Relaxed structures: GaAs/In0.25Al0.0625Ga0.6875As0.8125Sb0.1875 on GaAs(001)

Each layer is strained to the substrate's lattice, and an alloy is one quasirandom cell.

Bulk In0.25Al0.0625Ga0.6875As0.8125Sb0.1875, strained in its (001) plane (1 Al, 13 As, 11 Ga, 4 In and 3 Sb atoms), relaxed in r2SCAN+rVV10:
32
Lattice="7.9917 0 0 0 7.9917 0 0 0 12.0577" pbc="T T T"
In 0.029 0.001 0.699
Ga 0.002 4.001 0.711
Ga 3.992 4.044 0.816
In 3.966 7.918 0.829
As 6.038 3.954 2.14
As 1.948 4.023 2.231
As 6.039 0.072 2.349
As 1.949 7.952 2.452
Ga 1.89 2.048 3.719
Ga 6.105 2.082 3.683
Ga 1.947 5.929 3.824
In 6.01 5.932 3.799
Sb 4.015 2.114 5.183
As 7.973 2.039 5.272
As 3.901 5.864 5.284
As 0.063 5.971 5.365
Al 7.923 0.01 6.702
Ga 0.006 4.004 6.783
In 4.079 7.928 6.808
Ga 3.981 4.048 6.884
As 6.022 4.024 8.247
As 1.965 4.027 8.265
Sb 1.887 7.977 8.399
As 6.134 7.955 8.372
Ga 6.091 2.039 9.689
Ga 1.893 2.147 9.767
Ga 6.033 5.937 9.797
Ga 1.995 5.86 9.877
Sb 3.997 2.079 11.22
As 7.98 2.116 11.236
As 4.024 5.885 11.261
As 7.99 5.88 11.258

A superlattice of the two layers (1 Al, 44 As, 40 Ga, 7 In and 4 Sb atoms), relaxed in r2SCAN:
96
Lattice="7.9917 0 0 0 7.9917 0 0 0 35.0409" pbc="T T T"
Ga 0.021 0.034 0.646
Ga 0.018 3.971 0.691
Ga 3.972 7.934 0.718
Ga 3.977 4.059 0.763
As 1.979 0.013 2.126
As 6.01 4.007 2.113
As 6.009 7.983 2.081
As 1.98 3.987 2.153
Ga 5.991 1.992 3.508
Ga 1.974 6 3.536
Ga 6.016 6.001 3.527
Ga 1.998 1.994 3.552
As 4.004 1.995 4.942
As 7.98 1.996 4.942
As 3.997 5.996 4.923
As 7.988 5.997 4.964
Ga 3.998 3.999 6.349
Ga 3.998 7.987 6.348
Ga 7.988 0.005 6.36
Ga 7.987 3.991 6.36
As 1.999 0 7.76
As 1.999 3.993 7.768
As 5.991 3.994 7.771
As 5.991 7.991 7.763
Ga 1.998 1.99 9.179
Ga 5.991 1.99 9.177
Ga 1.996 5.998 9.175
Ga 5.993 5.998 9.174
As 3.997 1.985 10.587
As 7.988 1.984 10.592
As 3.998 6.002 10.582
As 7.987 6.002 10.589
Ga 3.999 3.995 11.971
Ga 7.987 3.995 11.981
Ga 3.999 7.988 12.015
Ga 7.986 7.986 12.029
As 2.003 3.998 13.366
As 5.986 3.989 13.386
As 2.004 7.979 13.432
As 5.985 7.986 13.456
Ga 2.001 2.023 14.79
Ga 5.988 2.024 14.841
Ga 2.013 5.957 14.821
Ga 5.977 5.954 14.836
As 0.026 2.067 16.207
As 3.966 2.074 16.227
As 0.008 5.911 16.202
As 3.986 5.909 16.27
Ga 0.034 3.995 17.685
In 0.025 7.978 17.75
In 3.963 0.018 17.803
Ga 3.957 3.969 17.755
As 6.027 3.93 19.071
As 1.954 4.003 19.223
As 6.014 0.085 19.351
As 1.969 7.963 19.453
Ga 1.884 2.047 20.722
Ga 6.106 2.1 20.666
In 5.988 5.909 20.744
Ga 1.966 5.927 20.797
Sb 4.017 2.116 22.168
As 7.966 2.042 22.258
As 3.907 5.858 22.265
As 0.052 5.968 22.309
Al 7.92 0.001 23.664
Ga 0.005 4.013 23.75
In 4.089 7.924 23.783
Ga 3.981 4.046 23.864
As 1.961 4.038 25.231
As 6.025 4.029 25.213
As 6.144 7.958 25.344
Sb 1.887 7.986 25.361
Ga 6.094 2.046 26.654
Ga 1.89 2.159 26.733
Ga 1.992 5.87 26.84
Ga 6.036 5.938 26.761
Sb 4 2.082 28.179
As 7.979 2.133 28.206
As 4.027 5.881 28.212
As 7.988 5.869 28.225
In 0.031 0.002 29.693
Ga 4.004 4.049 29.833
Ga 7.985 4.007 29.764
In 3.967 7.91 29.828
As 1.972 4.034 31.249
As 6.023 3.963 31.205
As 6.042 0.069 31.334
As 1.95 7.951 31.435
Ga 1.917 2.041 32.698
Ga 6.085 2.047 32.703
Ga 1.968 5.948 32.829
In 6.01 5.975 32.839
As 0.007 2.029 34.221
Sb 3.999 2.026 34.223
As 3.896 5.976 34.333
As 0.091 5.975 34.365
